Relaxed crystal structures

CdGaSbTe (Pmn21), relaxed in r2SCAN:
{"group": "Pmn2_1", "cell": {"a": 4.425, "b": 9.025, "c": 6.375}, "sites": [["Cd", "2a", 0, 0.6428, 0.984], ["Ga", "2a", 0, 0.1096, -0.023], ["Sb", "2a", 0, 0.8844, 0.7112], ["Te", "2a", 0, 0.3659, 0.7629]]}
